Relaxed structures from a DFT study of randomly placed interstitial O atoms in Pd2Si (P-62m); 5.8 per 100 lattice sites

They can include metastable forms, forms that only their symmetry keeps from distorting, and reference structures, such as a clean host or a free molecule. Many lattices were held, and may come from another functional. Learned potentials proposed many of the starting structures, and made any amorphous part.

A periodic cell (11 O, 126 Pd and 63 Si atoms), relaxed in PBEsol with the lattice free:
200
Lattice="0.0023 -11.4395 6.9138 -9.9277 5.7275 6.9237 -9.8754 -5.6966 -10.3367" pbc="T T T"
Si -10.098 -5.656 -8.511
Si -9.982 -9.411 -6.972
Pd -9.005 -7.188 -6.972
Pd -8.918 -4.173 -7.02
Pd -11.702 -5.694 -6.674
Si -13.307 -3.847 -6.685
O -9.498 -9.968 -5.401
Pd -11.313 -7.849 -5.184
Si -9.76 -5.653 -5.225
Pd -7.206 -5.74 -5.184
Pd -10.723 -3.16 -5.242
Pd -14.921 -1.968 -5.192
Pd -14.056 -5.918 -5.094
O -13.055 -3.307 -5.035
Pd -10.632 -11.941 -4.924
Si -9.933 -9.427 -3.788
Pd -12.38 -9.887 -3.637
Pd -11.602 -5.681 -3.611
Si -6.727 -3.687 -3.601
Si -13.224 -7.625 -3.539
Pd -9.072 -7.238 -3.499
Si -13.342 -3.962 -3.455
Si -6.547 -7.609 -3.391
Pd -8.999 -4.296 -3.395
Si -9.879 -1.821 -3.396
Pd -12.258 -1.396 -3.411
Si -9.711 -13.367 -3.263
Pd -8.201 -11.377 -3.297
Pd -15.684 -4.275 -3.316
Pd -12.519 -12.892 -3.205
Si -16.512 -1.936 -3.181
Pd -19.096 -1.473 -3.204
O -6.008 -4.267 -2.213
Pd -10.472 -10.688 -1.879
Pd -7.476 -13.797 -1.832
Pd -7.824 -9.075 -1.782
Pd -13.824 -5.928 -1.763
Pd -14.386 -2.273 -1.845
Pd -17.185 0.06 -1.787
Si -13.115 0.105 -1.75
O -10.328 -13.146 -1.688
Si -6.38 -11.496 -1.734
Si -13.059 -11.164 -1.681
Pd -11.414 -7.842 -1.75
Pd -7.297 -6.048 -1.709
Si -16.388 -5.859 -1.66
Si -10.052 -5.749 -1.734
Pd -11.813 -3.741 -1.721
Pd -17.859 -3.482 -1.664
Pd -4.22 -3.111 -1.685
O -9.942 -2.38 -1.73
Pd -7.679 -2.203 -1.722
Pd -14.252 -8.949 -1.617
Pd -11.678 -15.102 -1.48
Si -16.46 -1.888 -0.263
Si -9.753 -13.28 -0.066
Pd -8.259 -11.42 -0.13
Pd -14.905 -11.293 -0.08
Si -6.566 -7.694 -0.114
Pd -9.119 -7.257 -0.087
Pd -18.147 -5.714 -0.096
Pd -15.544 -4.201 -0.131
Si -9.955 -1.747 -0.093
Pd -14.919 -0.085 -0.14
Pd -12.391 -12.797 -0.018
Pd -5.784 -9.904 0.013
Si -16.375 -9.446 0.046
Pd -5.028 -5.687 0.002
Pd -8.819 -4.311 -0.048
Pd -2.399 -4.287 -0.012
Si -3.285 -1.812 0.045
Pd -12.355 -1.456 -0.018
Pd -8.327 0.061 -0.017
Pd -1.802 0.063 0.005
Pd -5.643 -12.92 0.129
Pd -12.199 -9.87 0.125
Si -9.811 -9.522 0.086
Si -13.109 -7.56 0.098
Pd -5.771 -1.536 0.085
Pd -15.569 -7.173 0.172
Pd -11.582 -5.707 0.173
Si -13.168 -3.762 0.225
Si -6.556 -3.8 0.603
Pd -10.944 -3.316 1.517
Pd -10.525 -11.55 1.641
Pd -8.225 -2.101 1.602
Si -13.242 -11.442 1.739
Si -6.684 -11.366 1.717
Pd -4.081 -11.194 1.748
O -16.927 -9.609 1.702
Pd -8.019 -9.19 1.739
Pd -14.251 -9.104 1.721
Pd -4.654 -7.957 1.742
Pd -7.181 -6.437 1.741
Si -9.652 -5.698 1.729
Pd -13.911 -5.572 1.737
Si -16.53 -5.522 1.733
Pd -4.279 -3.229 1.699
Pd -17.326 -3.06 1.675
Pd -14.535 -2.239 1.677
Si -13.25 -0.005 1.711
Pd -10.623 0.055 1.686
Pd -14.985 1.972 1.652
Pd -7.96 -13.646 1.762
Pd -11.043 -7.932 1.794
Pd -18.146 -7.681 1.77
Si -3.4 -5.615 1.788
Pd -1.503 -2.184 1.806
Si -6.681 -0.065 1.774
Pd -4.006 -0.201 1.858
Pd -17.247 -11.87 1.989
O -6.54 -4.281 2.266
Si -13.094 -7.505 3.077
Si -3.3 -9.452 3.211
Pd -15.582 -7.16 3.265
Pd -2.381 -7.192 3.327
Pd -11.567 -5.567 3.275
Pd -12.35 -1.597 3.316
Pd -5.759 -12.84 3.398
Pd -8.378 -11.444 3.449
Pd -12.265 -9.91 3.369
Pd -5.851 -9.831 3.444
Si -16.382 -9.489 3.385
Si -9.909 -9.472 3.381
Si -13.191 -3.805 3.414
Si -9.943 -1.88 3.353
Pd -5.744 1.429 3.434
Pd -14.891 -11.353 3.538
Pd -15.588 -4.164 3.516
Pd -5.888 -1.526 3.51
Pd -14.832 -0.113 3.513
Pd -8.426 0.067 3.453
Si -3.387 -12.991 3.638
Pd -9.044 -7.106 3.616
Pd -5.028 -5.873 3.649
Pd -2.492 -4.26 3.607
Pd -9.185 -4.128 3.573
Si -3.417 -1.958 3.647
Pd -12.269 1.315 3.618
Pd -18.99 -9.927 3.675
Si -6.778 -3.688 3.832
Si -9.943 1.944 3.837
Si -6.673 -7.596 4.023
O -13.082 -7.449 4.736
Pd -8.242 -9.31 5.101
Pd -4.094 -8.368 5.095
Pd -7.569 2.461 5.147
Pd -11.519 3.683 5.133
Si -6.6 -11.366 5.199
Pd -10.613 -11.081 5.226
Si -3.312 -5.926 5.247
Pd -7.379 -5.439 5.249
Pd -4.756 -3.549 5.168
Pd -8.131 -2.121 5.224
Pd -10.615 -0.568 5.212
Si -6.744 0.048 5.234
Pd -4.111 -11.276 5.251
Pd -14.598 -9.149 5.26
Si -10.071 -5.694 5.277
Pd -13.802 -5.327 5.302
Pd -11.431 -3.542 5.318
Pd -14.341 -2.305 5.272
Si -13.087 -0.17 5.255
Pd -1.226 -9.033 5.405
Pd -10.964 -8.1 5.379
O -9.713 1.75 5.568
O -6.238 -7.904 5.736
Si -16.478 -9.591 6.762
Pd -5.834 -1.615 6.901
Pd -12.416 -9.89 6.963
Si -9.832 -9.52 6.978
Pd -8.947 -7.108 6.985
Pd -9.119 -4.169 6.952
Si -6.696 -3.811 6.973
Pd -5.766 -9.999 7.117
Si -3.388 -9.548 7.062
Pd -11.704 -5.811 7.133
Pd -5.08 -5.581 7.122
Si -13.226 -3.749 7.078
Si -9.942 -1.921 7.099
Pd -12.349 -1.481 7.147
Pd -8.353 -0.101 7.133
Si -9.992 1.951 7.241
Si -6.602 -7.514 7.365
Si -13.226 -7.656 7.494
Pd -7.926 -9.138 8.723
Pd -10.786 -8.29 8.692
Si -9.918 -5.726 8.731
Pd -11.169 -3.467 8.662
Pd -10.632 0.139 8.747
Pd -4.685 -7.983 8.787
Pd -7.39 -5.53 8.765
Pd -7.78 -2.412 8.795
O -13.074 -8.201 9.169
Si -6.662 -7.535 10.281
Si -9.936 -1.872 10.291
Pd -11.693 -5.523 10.443
Pd -9.098 -7.178 10.477
Pd -9.155 -4.191 10.462
Si -9.94 -5.703 12.214

A periodic cell (11 O, 126 Pd and 63 Si atoms), relaxed in PBEsol with the lattice free:
200
Lattice="-9.9331 5.7382 -6.8874 -6.5912 -11.4603 -3.473 -6.5892 0.0401 13.7617" pbc="T T T"
Si -16.636 -5.653 -8.653
Pd -14.234 -2.481 -8.664
Pd -15.774 -4.055 -6.972
Pd -12.37 -1.528 -6.959
Pd -12.3 1.488 -6.952
Pd -11.758 -5.677 -6.903
Si -13.281 -3.813 -6.928
Si -13.269 -7.549 -6.491
Pd -11.201 -8 -5.341
Si -9.977 -5.777 -5.298
Pd -10.639 -0.233 -5.313
O -9.647 2.32 -5.305
Pd -13.953 -5.423 -5.209
Pd -11.302 -3.517 -5.203
Si -13.135 -0.032 -5.199
Pd -11.775 3.767 -5.24
Si -16.498 -5.59 -5.142
Pd -14.35 -2.388 -5.06
Pd -7.526 2.843 -4.967
Si -9.862 -1.949 -3.866
Si -6.786 -7.681 -3.845
Si -16.435 -1.891 -3.739
Pd -8.37 0.021 -3.66
Pd -15.48 -7.232 -3.594
Pd -9.098 -7.239 -3.56
Pd -9.129 -4.389 -3.633
Pd -5.871 -1.437 -3.57
Pd -14.917 0.051 -3.553
Pd -12.289 1.548 -3.558
Si -9.915 1.99 -3.604
Si -9.93 -9.542 -3.527
Pd -11.673 -5.874 -3.506
Si -13.129 -3.804 -3.501
Pd -12.209 -1.487 -3.451
Pd -5.808 1.47 -3.493
Pd -18.207 -5.834 -3.436
Pd -15.731 -4.157 -3.385
Pd -9.061 4.42 -3.356
Si -13.206 -7.605 -2.812
O -6.635 -3.867 -2.546
O -6.362 -7.029 -2.323
O -9.418 -2.421 -2.286
O -16.887 -1.648 -2.055
O -3.823 -1.993 -1.997
Pd -13.864 -5.422 -1.868
Pd -10.56 0.27 -1.857
Pd -8.106 2.154 -1.914
Pd -8.178 -9.379 -1.761
Pd -10.873 -8.178 -1.773
Si -16.415 -5.876 -1.779
Si -13.141 0.009 -1.803
Pd -11.166 3.455 -1.764
Si -9.979 -5.764 -1.671
Si -3.393 -5.81 -1.726
Pd -14.149 -2.345 -1.722
Si -6.613 0.028 -1.73
Pd -4.056 0.415 -1.74
Pd -14.383 2.299 -1.741
Pd -20.469 -5.53 -1.642
Pd -18.156 -3.702 -1.642
Pd -11.476 -3.734 -1.65
Pd -7.576 -5.374 -1.294
Pd -4.816 -3.848 -1.273
Pd -7.433 -2.313 -1.292
O -13.218 -7.974 -1.1
Si -6.681 -7.645 -0.685
Si -9.86 -1.874 -0.659
Si -16.361 -1.949 -0.397
Si -3.262 -1.941 -0.307
Pd -15.613 -4.23 -0.216
Pd -1.768 -0.026 -0.213
Si -9.902 1.926 -0.17
Pd -18.161 -5.867 -0.081
Si -19.953 -3.732 -0.092
Pd -8.384 -0.062 -0.075
Pd -12.249 1.459 -0.055
Pd -5.879 1.681 -0.054
Pd -8.968 -7.284 0.019
Si -13.192 -3.794 0.04
Pd -12.109 -1.465 -0.047
Pd -14.808 -0.032 -0.047
Si -13.077 3.749 -0.008
Pd -8.3 -11.444 0.093
Si -9.873 -9.574 0.128
Pd -15.651 -7.225 0.118
Pd -11.633 -5.75 0.14
Pd -5.15 -5.998 0.236
Pd -5.561 -1.31 0.232
Pd -9.164 -3.974 0.328
Si -6.587 -3.816 0.485
Si -13.209 -7.587 0.553
Pd -17.106 -0.504 1.442
Pd -20.544 -6.272 1.52
Pd -17.364 -3.183 1.518
Si -16.512 -5.56 1.649
O -19.693 -4.027 1.578
Pd -4.459 -3.447 1.62
Pd -14.352 -2.301 1.63
Pd -8.354 2.083 1.584
Pd -11.082 -7.997 1.697
Pd -13.978 -5.539 1.68
Si -13.086 -0.024 1.704
Pd -14.188 2.266 1.661
Pd -11.01 3.353 1.676
Pd -7.965 -9.225 1.835
Si -9.878 -5.786 1.757
Pd -7.385 -5.774 1.795
Pd -7.847 -2.098 1.821
Pd -10.534 0.099 1.84
Si -6.597 0.208 1.763
Pd -3.942 0.311 1.757
Pd -11.434 -3.461 1.864
Si -9.966 -1.912 3.064
Pd -15.68 4.177 3.135
Si -13.161 3.808 3.222
Pd -12.209 -9.948 3.319
Si -13.209 -7.623 3.302
Pd -11.72 -5.797 3.338
Pd -18.279 -5.581 3.282
Si -6.565 -3.754 3.285
Si -19.934 -3.716 3.261
Pd -5.609 -1.474 3.325
Pd -18.974 -1.445 3.309
Pd -14.94 0.016 3.348
Si -16.436 1.88 3.346
Si -9.842 -9.632 3.383
Pd -15.677 -7.133 3.392
Pd -9.066 -4.198 3.393
Si -13.294 -3.773 3.439
Pd -9.104 -7.261 3.508
Pd -15.663 -4.157 3.466
Si -16.536 -1.867 3.464
Si -3.273 -1.9 3.523
Pd -12.361 -1.41 3.508
Pd -8.203 0.094 3.527
Pd -12.302 1.564 3.47
Si -9.874 1.935 3.533
Pd -5.676 1.45 3.685
O -9.594 -1.61 4.716
Pd -14.121 -8.917 5.023
Pd -20.575 -5.442 4.981
Pd -11.501 -3.645 5.028
Pd -17.946 -3.457 5.034
Pd -17.241 0.045 5.045
Pd -18.095 -7.703 5.114
Si -16.655 -5.672 5.071
Pd -13.919 -5.733 5.112
Si -10.055 -5.69 5.085
Pd -14.576 -2.195 5.069
Si -13.222 0.165 5.144
Pd -14.599 2.315 5.126
Pd -17.446 3.271 5.107
Pd -11.347 -7.919 5.195
Pd -7.105 -5.171 5.242
Si -6.451 -0.178 5.225
Pd -3.924 -0.156 5.226
Pd -7.33 -2.468 5.33
Pd -7.968 2.302 5.276
Pd -11.352 3.54 5.254
Pd -10.607 0.564 5.418
Si -9.927 -1.838 6.407
Pd -9.176 -4.139 6.643
Si -13.321 -3.793 6.64
Si -16.579 -1.888 6.606
Pd -12.389 -1.539 6.625
Pd -15.692 -7.19 6.696
Pd -9.147 -7.194 6.746
Pd -15.729 -4.169 6.732
Si -13.245 -7.573 6.822
Pd -14.984 0.006 6.764
Pd -8.218 0.064 6.768
Si -16.498 1.83 6.823
Pd -12.403 -9.946 6.935
Pd -11.696 -5.613 6.906
Si -13.244 3.972 6.875
Si -6.28 -3.774 7.034
Pd -12.501 1.64 6.963
Pd -15.704 4.35 6.95
Pd -5.511 -1.466 7.109
Si -10.033 2.151 7.061
Pd -10.611 -0.483 8.343
Pd -14.69 -9.2 8.431
Pd -13.999 -5.758 8.446
Pd -14.582 -2.208 8.396
Pd -8.225 -2.056 8.395
Pd -11.471 -7.796 8.515
Si -9.773 -5.634 8.469
Pd -11.06 -3.278 8.503
Si -13.183 -0.016 8.47
O -7.066 -4.016 8.571
Si -6.63 0.15 8.568
O -9.711 1.567 8.674
Si -13.184 -3.781 9.547
Pd -11.487 -5.571 10.066
Pd -12.468 -9.872 10.159
Si -9.86 -1.932 10.153
Si -10.008 2.026 10.304
Pd -9.065 -4.212 10.373
Pd -8.313 -0.074 10.377
Si -6.533 -0.151 11.963

A periodic cell (11 O, 126 Pd and 63 Si atoms), relaxed in PBEsol with the lattice free:
200
Lattice="-9.9457 5.7093 3.4247 0.0131 11.4667 -10.3143 -9.9543 -5.7173 -10.2854" pbc="T T T"
Si -9.93 5.722 -18.87
Pd -9.066 4.201 -17.282
Si -13.288 7.675 -17.322
Pd -11.783 5.494 -17.201
Si -16.649 9.563 -17.247
Pd -9.286 7.099 -17.086
O -9.793 9.117 -15.803
Pd -14.043 6.209 -15.611
O -7.144 7.555 -15.603
Pd -10.964 3.239 -15.48
Pd -7.339 5.21 -15.481
O -16.424 9.393 -15.535
Si -10.041 5.533 -15.431
Pd -11.662 7.724 -15.413
Pd -14.119 9.061 -15.425
Pd -17.299 11.895 -15.326
O -13.167 4.3 -14.655
Si -9.848 9.699 -14.109
Si -6.625 7.675 -13.896
Si -10.03 1.888 -13.753
Pd -9.172 7.192 -13.837
Si -16.542 9.511 -13.816
Pd -14.959 11.53 -13.771
Pd -12.547 1.521 -13.662
Si -6.657 3.887 -13.692
Pd -15.804 4.174 -13.683
Pd -12.164 10.035 -13.719
Pd -9.138 4.149 -13.574
Pd -11.667 5.723 -13.556
Pd -15.696 7.192 -13.61
Pd -5.696 9.864 -13.602
Si -13.237 7.646 -13.535
Si -13.454 3.683 -13.084
O -9.663 -1.491 -12.317
Pd -8.141 9.327 -12.342
Pd -7.244 5.914 -12.233
Pd -14.514 9.307 -12.234
O -9.808 1.377 -12.125
Pd -17.945 8.044 -12.067
Si -6.665 11.508 -12.079
Si -13.185 11.574 -12.094
Pd -14.882 2.037 -12.026
Pd -7.492 2.378 -11.954
Si -16.486 5.685 -11.971
Si -9.898 5.841 -12.035
Pd -4.628 7.863 -12.03
Pd -11.199 8.055 -12.04
Pd -10.614 11.695 -12.006
Pd -14.248 13.884 -12.029
Si -13.573 -0.146 -11.941
Pd -11.326 -0.132 -11.832
Pd -13.908 5.705 -11.784
Pd -11.495 3.679 -11.736
Si -10.031 -1.942 -10.573
Si -3.366 9.479 -10.623
Si -9.908 9.641 -10.596
Si -9.851 1.938 -10.493
Pd -8.887 4.338 -10.497
Pd -8.885 7.339 -10.479
Pd -15.659 7.431 -10.51
Pd -5.813 9.919 -10.488
Pd -14.972 11.523 -10.487
Pd -15.696 4.076 -10.352
Pd -18.201 5.778 -10.441
Si -6.541 7.62 -10.429
Pd -12.381 9.977 -10.437
Pd -12.651 1.63 -10.298
Si -16.663 1.837 -10.272
Pd -5.003 5.724 -10.296
Pd -11.51 5.941 -10.266
Si -13.261 7.765 -10.256
Pd -8.35 11.43 -10.338
Si -9.931 13.37 -10.274
Pd -9.133 -4.138 -10.239
Pd -15.143 -0.066 -10.163
Pd -8.343 -0.137 -10.237
Si -6.541 3.839 -10.211
Pd -1.765 11.403 -10.189
Pd -5.864 12.919 -10.181
Pd -12.324 12.972 -10.221
Si -13.184 15.225 -10.204
Pd -12.453 -1.633 -10.01
Si -13.273 3.874 -9.917
O -3.246 9.242 -8.972
Pd -10.79 3.252 -8.854
Pd -10.659 0.252 -8.766
Pd -8.013 2.268 -8.81
Pd -14.402 5.82 -8.797
Si -9.732 5.84 -8.681
Pd -10.659 8.387 -8.727
Pd -14.783 9.388 -8.656
Si -13.27 11.34 -8.661
Pd -10.604 11.302 -8.662
Si -6.661 -0.032 -8.615
Si -13.321 0.089 -8.58
Pd -4.498 3.539 -8.645
Si -16.653 5.687 -8.6
Pd -7.27 5.842 -8.636
Si -3.249 5.81 -8.598
Pd -1.085 8.887 -8.6
Pd -7.748 9.113 -8.593
Si -6.598 11.267 -8.598
Pd -8.098 13.645 -8.579
Pd -11.268 14.992 -8.57
Pd -11.3 -3.594 -8.47
Pd -14.692 -2.233 -8.462
Pd -14.817 2.119 -8.517
O -12.857 7.394 -8.54
Pd -5.002 7.873 -8.518
Pd -4.071 11.48 -8.529
Pd -7.898 -2.322 -8.393
Pd -17.329 0.015 -8.404
Pd -17.498 3.229 -8.432
O -12.797 4.313 -8.248
Si -9.944 -1.799 -7.162
Pd -5.807 1.557 -7.138
Si -6.627 3.842 -7.097
Pd -12.314 -1.436 -7.006
Pd -5.608 -1.437 -6.978
Pd -8.426 0.115 -6.987
Pd -8.994 4.251 -6.988
Pd -8.355 11.374 -6.953
Pd -12.344 12.862 -7.049
Pd -5.928 12.951 -7.005
Si -9.964 13.279 -7.032
Pd -12.386 1.554 -6.925
Si -9.926 1.99 -6.932
Pd -2.323 4.276 -6.898
Pd -5 5.642 -6.936
Pd -11.445 5.817 -6.851
Pd -12.319 9.925 -6.875
Pd -9.069 15.65 -6.853
Pd -14.985 -0.054 -6.764
Pd -15.611 4.205 -6.754
Pd -15.582 7.238 -6.761
Pd -8.98 7.253 -6.847
Pd -2.523 7.275 -6.75
Si -6.648 7.621 -6.819
Si -13.179 7.651 -6.846
Si -9.867 9.574 -6.827
Si -16.534 1.879 -6.74
Pd -5.693 9.945 -6.699
Si -13.217 3.792 -6.648
Si -3.371 9.513 -6.031
O -3.718 1.908 -5.774
Pd -7.851 2.317 -5.261
Pd -13.81 5.738 -5.256
Si -13.15 -0.035 -5.159
Si -6.455 0.214 -5.219
Pd -10.618 0.356 -5.181
Pd -14.512 2.191 -5.174
Pd -11.141 3.475 -5.249
Si -9.824 5.685 -5.186
Pd -7.32 5.663 -5.214
Pd -4.903 7.763 -5.186
Pd -11.058 8.066 -5.173
Pd -10.635 11.573 -5.177
Pd -8.329 13.425 -5.163
Pd -7.638 -1.723 -5.132
Pd -5.158 3.6 -5.111
Si -3.382 5.656 -5.128
Pd -7.982 9.258 -5.12
Si -6.688 11.523 -5.118
Pd -3.951 -0.434 -5.03
Pd -0.789 5.779 -4.981
Si -3.298 1.809 -4.092
Si -13.096 7.672 -3.938
Pd -8.401 0.22 -3.471
Pd -12.35 1.586 -3.492
Si -13.157 3.862 -3.52
Pd -2.577 4.024 -3.537
Pd -11.595 5.734 -3.5
Pd -5.136 5.686 -3.459
Pd -9.015 7.184 -3.472
Si -6.689 7.583 -3.473
Si -9.888 9.517 -3.452
Pd -5.663 1.493 -3.391
Si -16.42 2.025 -3.44
Si -9.959 2.001 -3.394
Si -6.772 3.777 -3.411
Pd -9.088 4.201 -3.431
Si -9.962 13.245 -3.397
Pd -8.406 11.384 -3.289
Pd -3.94 -0.172 -1.748
Pd -7.908 2.295 -1.658
Pd -11.255 3.503 -1.707
Pd -5.138 3.597 -1.7
Si -9.899 5.713 -1.69
Pd -7.382 5.658 -1.686
Pd -10.966 8.024 -1.711
Pd -1.403 2.105 -1.635
Pd -7.976 9.103 -1.65
O -3.564 2.047 -1.226
Si -9.957 9.567 -0.244
Pd -11.67 5.756 -0.046
Pd -9.099 4.205 0.079
Pd -9.067 7.179 0.114
Si -6.736 3.772 0.164
Si -3.406 1.841 0.435
Si -9.99 5.729 1.803
